Relaxed structures from a DFT study of Sb on Si's site at the stacking fault on (0001) in TaSi2 (P6222)

They can include metastable forms and reference structures, such as a clean host or a free molecule. Learned potentials proposed many of the starting structures, and made any amorphous part.

A guest at one site (SbSi95Ta48), relaxed in r2SCAN:
144
Lattice="9.5525 0 0 -4.7762 8.2727 0 -1.1941 2.0682 26.3505" pbc="T T T"
Si 1.135 0.656 1.034
Si 5.911 0.656 1.035
Ta -1.194 2.069 1.034
Ta 3.582 2.069 1.034
Si 1.254 3.483 1.034
Si 6.03 3.483 1.034
Si -1.253 4.792 1.034
Si 3.524 4.792 1.034
Ta -3.582 6.206 1.034
Ta 1.194 6.206 1.034
Si -1.134 7.619 1.034
Si 3.642 7.619 1.034
Si -0.001 1.309 3.216
Si 4.776 1.31 3.216
Si 2.389 2.827 3.216
Si 7.165 2.827 3.216
Ta 0 4.136 3.215
Ta 4.777 4.136 3.217
Si -2.387 5.447 3.216
Si 2.39 5.447 3.214
Si 0.001 6.963 3.217
Si 4.778 6.963 3.216
Ta -2.388 8.273 3.217
Ta 2.388 8.272 3.217
Si 3.641 0.653 5.4
Si 8.417 0.653 5.402
Ta 1.193 2.067 5.395
Ta 5.971 2.067 5.395
Si -1.253 3.483 5.399
Si 3.524 3.481 5.399
Si 1.253 4.798 5.392
Si 6.029 4.792 5.4
Ta -1.194 6.205 5.397
Ta 3.582 6.205 5.396
Si -3.64 7.616 5.4
Si 1.135 7.619 5.402
Si 1.129 0.656 7.578
Si 5.914 0.658 7.584
Ta 3.585 2.066 7.582
Ta 8.358 2.067 7.584
Si 1.231 3.49 7.556
Si 6.046 3.473 7.569
Si -1.25 4.795 7.583
Si 3.514 4.798 7.573
Ta 1.191 6.205 7.587
Ta 5.97 6.203 7.588
Si -1.133 7.615 7.583
Si 3.637 7.612 7.583
Si 2.305 2.812 9.682
Ta 4.806 4.162 9.72
Si -0.016 1.275 9.767
Si 4.789 1.281 9.769
Si 7.166 2.851 9.773
Ta 0.001 4.136 9.788
Si -2.372 5.429 9.763
Si 2.384 5.429 9.769
Si -0.001 6.985 9.772
Si 4.776 6.986 9.769
Ta -2.392 8.278 9.779
Ta 2.385 8.268 9.789
Ta 1.158 2.032 11.927
Ta 6.008 2.028 11.939
Ta -1.194 6.198 11.936
Ta 3.58 6.238 11.932
Si -1.204 3.334 11.985
Sb 3.579 3.367 11.99
Si 1.156 4.966 12.004
Si 6.027 4.965 11.961
Si -3.6 7.49 11.983
Si 1.186 7.488 11.99
Si -1.18 8.931 11.984
Si 3.593 9.052 11.989
Si 2.378 1.347 14.239
Si 7.173 1.351 14.243
Si -0.003 2.778 14.234
Ta 7.16 4.133 14.211
Si -0.011 5.494 14.244
Si 4.78 5.499 14.243
Si -2.393 6.912 14.236
Si 2.385 6.919 14.237
Ta -4.775 8.269 14.216
Ta 0.003 8.273 14.22
Si 4.834 2.747 14.324
Ta 2.359 4.15 14.28
Ta 1.195 2.073 16.504
Ta 5.985 2.061 16.525
Si -1.216 3.372 16.457
Si 3.559 3.372 16.475
Si 1.207 4.916 16.479
Si 5.998 4.903 16.461
Ta -1.197 6.211 16.503
Ta 3.582 6.204 16.503
Si -3.607 7.508 16.458
Si 1.172 7.512 16.462
Si -1.17 9.035 16.462
Si 3.612 9.038 16.459
Si 2.455 2.726 18.658
Si 7.241 2.728 18.662
Ta -0.001 4.139 18.654
Ta 4.778 4.139 18.653
Si -2.456 5.55 18.655
Si 2.322 5.552 18.658
Si 0.068 6.865 18.655
Si 4.846 6.864 18.654
Ta -2.39 8.275 18.651
Ta 2.388 8.276 18.654
Si -4.844 9.685 18.654
Si -0.072 9.685 18.661
Si -0.055 2.722 20.837
Si 4.721 2.724 20.837
Ta -2.387 4.14 20.84
Ta 2.389 4.138 20.839
Si 0.058 5.555 20.836
Si 4.834 5.555 20.836
Si -2.444 6.86 20.835
Si 2.333 6.86 20.837
Ta -4.775 8.275 20.838
Ta 0.001 8.275 20.84
Si -2.331 9.689 20.837
Si 2.446 9.69 20.837
Ta 1.195 2.07 23.024
Ta 5.971 2.07 23.024
Si -1.193 3.38 23.021
Si 3.582 3.38 23.021
Si 1.194 4.897 23.02
Si 5.97 4.897 23.021
Ta -1.194 6.206 23.024
Ta 3.583 6.206 23.024
Si -3.582 7.516 23.02
Si 1.195 7.516 23.021
Si -1.194 9.033 23.021
Si 3.583 9.033 23.02
Si 2.448 2.725 25.204
Si 7.224 2.725 25.204
Ta 0 4.138 25.203
Ta 4.776 4.138 25.203
Si -2.447 5.55 25.203
Si 2.329 5.55 25.203
Si 0.06 6.862 25.203
Si 4.836 6.862 25.203
Ta -2.389 8.275 25.203
Ta 2.388 8.275 25.203
Si -4.835 9.687 25.204
Si -0.059 9.687 25.204

A guest at one site (SbSi95Ta48), relaxed in r2SCAN:
144
Lattice="9.5525 0 0 -4.7762 8.2727 0 -1.1941 2.0682 26.3505" pbc="T T T"
Si 1.133 0.656 1.039
Si 5.909 0.656 1.039
Ta -1.195 2.07 1.038
Ta 3.581 2.07 1.038
Si 1.253 3.483 1.038
Si 6.029 3.483 1.038
Si -1.255 4.792 1.039
Si 3.522 4.792 1.039
Ta -3.583 6.206 1.039
Ta 1.193 6.206 1.039
Si -1.136 7.619 1.039
Si 3.641 7.619 1.038
Si -0.002 1.31 3.221
Si 4.774 1.31 3.221
Si 2.387 2.826 3.221
Si 7.164 2.827 3.221
Ta -0.001 4.136 3.221
Ta 4.775 4.136 3.221
Si -2.39 5.447 3.221
Si 2.386 5.446 3.221
Si -0.002 6.962 3.22
Si 4.775 6.963 3.221
Ta -2.39 8.272 3.221
Ta 2.387 8.272 3.221
Si 3.64 0.654 5.404
Si 8.416 0.654 5.404
Ta 1.192 2.069 5.4
Ta 5.969 2.069 5.4
Si -1.255 3.483 5.405
Si 3.521 3.483 5.404
Si 1.251 4.791 5.405
Si 6.027 4.792 5.405
Ta -1.196 6.205 5.401
Ta 3.581 6.205 5.4
Si -3.642 7.617 5.405
Si 1.134 7.616 5.402
Si 1.132 0.66 7.582
Si 5.916 0.654 7.576
Ta 3.581 2.068 7.585
Ta 8.355 2.069 7.588
Si 1.251 3.478 7.586
Si 6.029 3.479 7.585
Si -1.255 4.797 7.587
Si 3.522 4.795 7.586
Ta -3.583 6.205 7.591
Ta 1.194 6.204 7.59
Si -1.133 7.612 7.586
Si 3.641 7.612 7.586
Si 4.797 1.296 9.741
Si -0.009 1.275 9.757
Si 2.389 2.852 9.759
Si 7.161 2.851 9.769
Ta -0.001 4.133 9.784
Ta 4.777 4.135 9.784
Si -2.388 5.423 9.771
Si 2.389 5.421 9.77
Si 0 6.985 9.769
Si 4.77 6.981 9.771
Ta -2.394 8.27 9.774
Ta 2.387 8.268 9.78
Ta 1.165 2.087 11.882
Ta 5.969 2.062 11.924
Ta -1.195 6.206 11.925
Ta 3.581 6.198 11.928
Si -1.108 9.027 11.877
Si -1.215 3.347 11.969
Si 3.569 3.349 11.968
Si 1.202 4.927 11.974
Si 5.982 4.925 11.972
Si -3.606 7.47 11.968
Si 1.193 7.473 11.973
Si 3.589 9.065 11.974
Sb 2.405 1.344 14.225
Si 7.162 1.347 14.223
Si -0.053 2.816 14.225
Si 4.851 2.83 14.222
Ta -2.383 4.132 14.206
Ta 2.396 4.178 14.205
Si 0.004 5.5 14.223
Si 4.774 5.493 14.222
Si -2.399 6.807 14.223
Si 2.385 6.916 14.222
Ta 4.734 8.24 14.206
Ta 0.036 8.252 14.206
Ta 1.165 2.094 16.547
Ta 5.972 2.066 16.501
Si -1.227 3.38 16.464
Si 3.559 3.383 16.464
Si 1.215 4.903 16.457
Si 5.996 4.902 16.459
Ta -1.19 6.21 16.501
Ta 3.584 6.203 16.497
Si -3.619 7.503 16.466
Si 1.187 7.5 16.457
Si 3.602 9.042 16.458
Si -1.085 8.991 16.557
Si 2.462 2.728 18.665
Si 7.233 2.728 18.657
Ta 0 4.137 18.653
Ta 4.777 4.139 18.653
Si 2.321 5.55 18.654
Si -2.458 5.553 18.654
Si 0.073 6.859 18.659
Si 4.839 6.861 18.655
Ta -2.395 8.275 18.661
Ta 2.386 8.274 18.655
Si -4.858 9.683 18.669
Si -0.049 9.701 18.684
Si -0.057 2.724 20.84
Si 4.719 2.731 20.848
Ta -2.389 4.139 20.841
Ta 2.387 4.14 20.842
Si 0.055 5.553 20.839
Si 4.832 5.555 20.838
Si -2.446 6.857 20.84
Si 2.331 6.858 20.838
Ta -0.001 8.273 20.843
Ta 4.775 8.273 20.842
Si -2.332 9.691 20.841
Si 2.444 9.691 20.841
Ta 1.193 2.07 23.027
Ta 5.969 2.07 23.029
Si -1.196 3.38 23.024
Si 3.579 3.381 23.027
Si 1.192 4.897 23.024
Si 5.969 4.897 23.024
Ta -1.195 6.206 23.027
Ta 3.581 6.206 23.027
Si -3.583 7.516 23.024
Si 1.194 7.516 23.024
Si -1.195 9.033 23.025
Si 3.581 9.033 23.024
Si 2.446 2.725 25.208
Si 7.223 2.725 25.208
Ta -0.002 4.138 25.207
Ta 4.775 4.139 25.207
Si -2.449 5.551 25.208
Si 2.327 5.551 25.208
Si 0.058 6.862 25.207
Si 4.835 6.862 25.207
Ta -2.39 8.275 25.207
Ta 2.386 8.275 25.207
Si -4.837 9.687 25.208
Si -0.061 9.687 25.208

A guest at one site (SbSi95Ta48), relaxed in r2SCAN:
144
Lattice="9.5525 0 0 -4.7762 8.2727 0 -1.1941 2.0682 26.3505" pbc="T T T"
Si 1.133 0.656 1.029
Si 5.909 0.656 1.03
Ta -1.196 2.07 1.03
Ta 3.58 2.07 1.03
Si 1.252 3.483 1.029
Si 6.027 3.484 1.03
Si -1.255 4.792 1.03
Si 3.521 4.792 1.031
Ta 1.193 6.206 1.031
Ta 5.968 6.206 1.028
Si -1.135 7.619 1.03
Si 3.638 7.621 1.027
Si -0.003 1.311 3.211
Si 4.774 1.312 3.213
Si 2.388 2.828 3.212
Si 7.161 2.825 3.212
Ta -0.001 4.137 3.213
Ta 4.773 4.136 3.215
Si -2.391 5.447 3.21
Si 2.385 5.446 3.215
Si -0.001 6.964 3.215
Si 4.768 6.959 3.204
Ta -2.388 8.274 3.212
Ta 2.385 8.272 3.213
Si 8.416 0.647 5.389
Si 3.643 0.655 5.399
Ta 1.189 2.073 5.388
Ta 5.969 2.067 5.398
Si -1.26 3.496 5.384
Si 3.518 3.479 5.403
Si 1.249 4.795 5.402
Si 6.026 4.791 5.396
Ta -1.197 6.207 5.394
Ta 3.581 6.201 5.398
Si -3.644 7.594 5.37
Si 1.135 7.616 5.402
Si 1.214 0.604 7.488
Ta 8.319 2.084 7.527
Si 5.907 0.659 7.591
Ta 3.578 2.065 7.597
Si 1.254 3.486 7.585
Si 6.01 3.485 7.576
Si -1.256 4.794 7.581
Si 3.517 4.792 7.588
Ta -3.58 6.205 7.585
Ta 1.196 6.203 7.596
Si -1.118 7.605 7.585
Si 3.63 7.605 7.585
Sb 0.002 1.307 9.783
Si 4.777 1.277 9.786
Si 2.436 2.89 9.813
Si 7.116 2.888 9.763
Ta 4.777 4.133 9.796
Ta -0.001 4.174 9.8
Si -2.385 5.429 9.777
Si 2.383 5.43 9.788
Si 4.775 6.861 9.783
Si 0.001 6.978 9.786
Ta -2.351 8.239 9.795
Ta 2.357 8.238 9.805
Ta 5.974 2.068 11.942
Ta -1.196 6.2 11.941
Ta 3.579 6.209 11.95
Ta 1.233 2.097 12.012
Si -1.208 3.349 12.001
Si 3.591 3.352 12.011
Si 1.21 4.931 12.001
Si 5.985 4.928 11.996
Si -3.58 7.472 12.001
Si 1.17 7.471 12.003
Si -1.175 9.068 11.999
Si 3.517 9.034 12.103
Si 4.781 2.78 14.238
Ta -2.387 4.137 14.22
Ta 2.391 4.137 14.221
Si 0 5.492 14.237
Si 4.783 5.491 14.236
Si -2.382 6.916 14.235
Si 2.382 6.914 14.242
Ta -4.771 8.268 14.227
Ta 0.002 8.271 14.225
Si 2.402 1.347 14.253
Si 7.149 1.366 14.261
Si -0.002 2.789 14.251
Ta 1.196 2.07 16.504
Ta 5.971 2.071 16.506
Si -1.218 3.374 16.459
Si 3.562 3.371 16.456
Si 1.219 4.904 16.454
Si 5.997 4.904 16.454
Ta -1.191 6.206 16.501
Ta 3.585 6.205 16.498
Si -3.602 7.506 16.457
Si 1.17 7.507 16.459
Si -1.165 9.039 16.459
Si 3.61 9.04 16.459
Si 2.459 2.728 18.65
Ta 0.001 4.139 18.646
Ta 4.777 4.139 18.646
Si -2.455 5.549 18.649
Si 2.322 5.549 18.648
Si 4.846 6.863 18.649
Ta -2.388 8.275 18.646
Ta 2.388 8.275 18.646
Si 7.235 2.728 18.652
Si 0.07 6.864 18.65
Si -4.843 9.686 18.651
Si -0.067 9.685 18.653
Si -0.056 2.724 20.83
Si 4.721 2.724 20.831
Ta -2.387 4.139 20.834
Ta 2.389 4.139 20.833
Si 0.058 5.554 20.83
Si 4.834 5.554 20.83
Si -2.444 6.859 20.83
Si 2.333 6.859 20.83
Ta -4.775 8.275 20.833
Ta 0.001 8.274 20.834
Si -2.33 9.69 20.83
Si 2.446 9.69 20.831
Ta 1.194 2.07 23.018
Ta 5.97 2.07 23.019
Si -1.194 3.38 23.015
Si 3.582 3.38 23.015
Si 1.194 4.897 23.015
Si 5.97 4.897 23.015
Ta -1.194 6.206 23.018
Ta 3.582 6.206 23.018
Si -3.582 7.516 23.015
Si 1.194 7.516 23.015
Si -1.194 9.033 23.015
Si 3.582 9.033 23.015
Si 2.447 2.726 25.198
Si 7.223 2.727 25.198
Ta -0.001 4.139 25.198
Ta 4.775 4.139 25.198
Si -2.448 5.551 25.198
Si 2.328 5.551 25.199
Si 0.059 6.862 25.199
Si 4.835 6.862 25.198
Ta -2.389 8.275 25.198
Ta 2.387 8.275 25.198
Si -4.836 9.687 25.198
Si -0.06 9.687 25.199

A guest at one site (SbSi95Ta48), relaxed in r2SCAN:
144
Lattice="9.5525 0 0 -4.7762 8.2727 0 -1.1941 2.0682 26.3505" pbc="T T T"
Si 5.903 0.588 1.014
Si 1.144 0.661 1.039
Ta 3.542 2.046 1.039
Ta -1.152 2.057 1.044
Si 1.246 3.473 1.045
Sb 6.009 3.47 1.039
Si -1.154 4.849 1.039
Ta -3.572 6.248 1.034
Ta 1.193 6.205 1.038
Si -1.146 7.617 1.033
Si 3.647 7.622 1.039
Si 3.46 4.818 1.063
Si 0.012 1.3 3.24
Si 4.764 1.305 3.24
Si 2.388 2.829 3.244
Ta -0.002 4.135 3.243
Si -2.391 5.461 3.24
Si 2.366 5.461 3.249
Si 0.002 6.968 3.235
Si 4.775 6.966 3.234
Ta -2.387 8.27 3.233
Ta 2.388 8.28 3.233
Si 7.249 2.785 3.333
Ta 4.74 4.164 3.302
Si 3.634 0.656 5.426
Si 8.417 0.652 5.43
Ta 1.189 2.07 5.426
Ta 5.961 2.071 5.431
Si 3.505 3.482 5.445
Si 1.249 4.793 5.431
Si 6.033 4.796 5.439
Ta -1.193 6.208 5.421
Ta 3.581 6.207 5.422
Si -3.641 7.62 5.426
Si 1.133 7.624 5.425
Si -1.236 3.497 5.456
Si 1.131 0.659 7.611
Si 5.907 0.659 7.613
Ta 3.579 2.069 7.616
Ta 8.355 2.068 7.616
Si 1.251 3.479 7.616
Si 6.027 3.479 7.615
Si -1.257 4.805 7.622
Si 3.52 4.8 7.614
Ta -3.585 6.208 7.616
Ta 1.19 6.207 7.614
Si -1.137 7.616 7.611
Si 3.638 7.614 7.613
Si -0.002 1.286 9.792
Si 4.774 1.287 9.793
Si 2.384 2.851 9.794
Si 7.16 2.851 9.794
Ta -0.003 4.137 9.81
Ta 4.773 4.138 9.808
Si -2.393 5.424 9.795
Si 2.384 5.424 9.792
Si -0.004 6.988 9.793
Si 4.772 6.987 9.794
Ta -2.391 8.273 9.807
Ta 2.385 8.273 9.807
Ta 1.191 2.065 11.942
Ta 5.968 2.065 11.942
Ta -1.197 6.202 11.942
Ta 3.579 6.202 11.942
Si -1.207 3.34 11.994
Si 3.57 3.34 11.994
Si 1.204 4.929 11.994
Si 5.979 4.928 11.995
Si -3.595 7.477 11.993
Si 1.182 7.477 11.993
Si -1.185 9.065 11.993
Si 3.591 9.065 11.994
Si 2.39 1.351 14.222
Si 7.166 1.351 14.222
Si -0.003 2.782 14.223
Si 4.774 2.781 14.223
Ta 2.388 4.134 14.206
Ta 7.164 4.134 14.206
Si 0.002 5.487 14.222
Si 4.778 5.487 14.222
Si -2.391 6.918 14.223
Si 2.385 6.918 14.223
Ta 0 8.27 14.206
Ta 4.776 8.271 14.206
Si -1.217 3.368 16.438
Si 3.559 3.368 16.438
Si 1.219 4.902 16.437
Si 5.994 4.902 16.436
Si -3.606 7.504 16.437
Si 1.171 7.505 16.438
Si -1.169 9.039 16.436
Si 3.606 9.039 16.437
Ta 1.195 2.067 16.485
Ta 5.971 2.067 16.484
Ta -1.193 6.203 16.485
Ta 3.583 6.203 16.485
Si 2.458 2.725 18.631
Si 7.234 2.724 18.632
Ta 0 4.135 18.629
Ta 4.776 4.134 18.628
Si -2.457 5.543 18.629
Si 2.32 5.545 18.632
Si 0.07 6.861 18.632
Si 4.846 6.861 18.631
Ta -2.388 8.271 18.625
Ta 2.388 8.271 18.628
Si -4.845 9.682 18.632
Si -0.069 9.68 18.632
Si -0.057 2.719 20.814
Si 4.724 2.718 20.811
Ta -2.385 4.134 20.816
Ta 2.388 4.135 20.815
Si 0.059 5.55 20.815
Si 4.834 5.55 20.81
Si -2.436 6.851 20.804
Si 2.331 6.856 20.812
Ta 0.002 8.27 20.818
Ta 4.776 8.272 20.815
Si -2.33 9.686 20.81
Si 2.445 9.686 20.812
Ta 1.194 2.064 23.002
Ta 5.972 2.068 23.006
Si -1.191 3.379 23.003
Si 3.574 3.363 22.985
Si 1.192 4.89 23.003
Si 5.978 4.897 22.99
Ta -1.19 6.205 23.007
Ta 3.58 6.197 22.997
Si -3.56 7.523 22.972
Si 1.199 7.511 23.004
Si -1.193 9.028 22.998
Si 3.581 9.033 22.999
Ta 4.782 4.093 25.126
Si 4.843 6.955 25.096
Si 2.45 2.723 25.185
Si 7.227 2.721 25.195
Ta -0.001 4.14 25.196
Si -2.435 5.541 25.19
Si 2.319 5.543 25.189
Si 0.065 6.859 25.194
Ta -2.389 8.273 25.185
Ta 2.395 8.27 25.195
Si -4.837 9.702 25.189
Si -0.057 9.661 25.18

A guest at one site (SbSi95Ta48), relaxed in r2SCAN:
144
Lattice="9.5525 0 0 -4.7762 8.2727 0 -1.1941 2.0682 26.3505" pbc="T T T"
Si 1.132 0.652 1.047
Ta -1.194 2.071 1.045
Si -1.26 4.789 1.048
Ta 5.963 6.202 1.045
Si 5.908 0.653 1.057
Ta 3.575 2.024 1.115
Si 1.241 3.473 1.052
Si 6.04 3.475 1.053
Si 3.516 4.885 1.146
Ta 1.194 6.204 1.056
Si -1.137 7.593 1.061
Si 3.644 7.634 1.052
Si -0.003 1.31 3.238
Si 7.166 2.82 3.238
Ta -0.004 4.136 3.237
Ta 4.778 4.128 3.246
Si -2.394 5.441 3.237
Si -0.001 6.957 3.243
Si 4.778 6.964 3.241
Ta -2.39 8.271 3.238
Ta 2.388 8.268 3.242
Si 4.784 1.294 3.256
Si 2.381 2.828 3.251
Si 2.365 5.454 3.268
Si 3.637 0.65 5.428
Si 8.417 0.652 5.425
Ta 1.191 2.065 5.423
Ta 5.97 2.066 5.423
Si -1.255 3.478 5.424
Si 3.522 3.479 5.429
Si 1.244 4.784 5.435
Si 6.029 4.788 5.427
Ta -1.196 6.201 5.421
Ta 3.582 6.203 5.424
Si -3.641 7.615 5.427
Si 1.134 7.615 5.429
Si 1.133 0.655 7.609
Si 5.909 0.656 7.61
Ta 3.581 2.065 7.612
Ta 8.358 2.066 7.611
Si 1.254 3.472 7.612
Si 6.029 3.474 7.61
Si -1.256 4.792 7.608
Si 3.521 4.793 7.61
Ta 1.193 6.202 7.614
Ta 5.969 6.202 7.612
Si -1.134 7.609 7.609
Si 3.642 7.611 7.609
Si 0 1.284 9.788
Si 4.776 1.284 9.789
Si 2.387 2.847 9.79
Si 7.163 2.847 9.789
Ta -0.001 4.134 9.803
Ta 4.776 4.134 9.803
Si -2.388 5.421 9.788
Si 2.389 5.42 9.789
Si -0.002 6.984 9.79
Si 4.775 6.984 9.789
Ta -2.388 8.27 9.803
Ta 2.388 8.27 9.803
Ta 1.193 2.064 11.937
Ta 5.969 2.064 11.937
Ta -1.195 6.201 11.937
Ta 3.581 6.201 11.937
Si -1.205 3.339 11.989
Si 3.572 3.339 11.99
Si 1.205 4.927 11.989
Si 5.981 4.927 11.989
Si -3.593 7.476 11.989
Si 1.184 7.476 11.989
Si -1.183 9.064 11.989
Si 3.593 9.064 11.989
Si 2.392 1.352 14.218
Si 7.169 1.352 14.218
Si 0 2.782 14.218
Si 4.776 2.782 14.219
Ta -2.386 4.135 14.202
Ta 2.39 4.135 14.202
Si 0.004 5.488 14.217
Si 4.781 5.488 14.218
Si -2.389 6.919 14.218
Si 2.388 6.919 14.218
Ta -4.774 8.272 14.201
Ta 0.002 8.272 14.202
Si -1.215 3.371 16.434
Si 3.562 3.372 16.433
Si 1.221 4.906 16.432
Si 5.997 4.905 16.433
Si -3.601 7.508 16.433
Si 1.176 7.509 16.431
Si -1.167 9.043 16.434
Si 3.61 9.042 16.433
Ta 1.198 2.071 16.481
Ta 5.974 2.07 16.481
Ta -1.19 6.207 16.478
Ta 3.587 6.207 16.48
Si 2.46 2.727 18.628
Si 7.237 2.728 18.63
Ta 0.002 4.137 18.623
Ta 4.779 4.138 18.624
Si -2.453 5.55 18.625
Si 2.323 5.55 18.626
Si 0.072 6.873 18.62
Si 4.848 6.868 18.627
Ta -2.385 8.277 18.626
Ta 2.391 8.277 18.624
Si -4.841 9.684 18.628
Si -0.065 9.687 18.631
Si -0.056 2.72 20.809
Si 4.727 2.723 20.813
Ta -2.383 4.139 20.813
Ta 2.398 4.14 20.808
Si 0.041 5.568 20.783
Si 4.852 5.553 20.795
Si -2.44 6.861 20.807
Si 2.328 6.864 20.8
Ta -4.775 8.276 20.817
Ta -0.001 8.276 20.818
Si -2.328 9.696 20.814
Si 2.445 9.692 20.813
Si 1.11 4.855 22.908
Ta 3.619 6.234 22.941
Ta 1.194 2.076 23.011
Ta 5.969 2.067 23.011
Si -1.206 3.369 23.001
Si 3.594 3.374 23.001
Si 5.971 4.899 22.997
Ta -1.192 6.205 23.001
Si -3.561 7.53 22.992
Si 1.197 7.531 23.001
Si -1.194 9.038 23.006
Si 3.585 9.036 23.007
Si 2.456 2.658 25.227
Si 7.215 2.73 25.203
Ta -0.043 4.126 25.197
Ta 4.815 4.115 25.202
Si -2.44 5.541 25.197
Sb 2.349 5.538 25.203
Si -0.04 6.919 25.203
Si 4.898 6.887 25.178
Ta -2.387 8.273 25.202
Ta 2.377 8.317 25.207
Si -4.841 9.689 25.203
Si -0.048 9.685 25.209
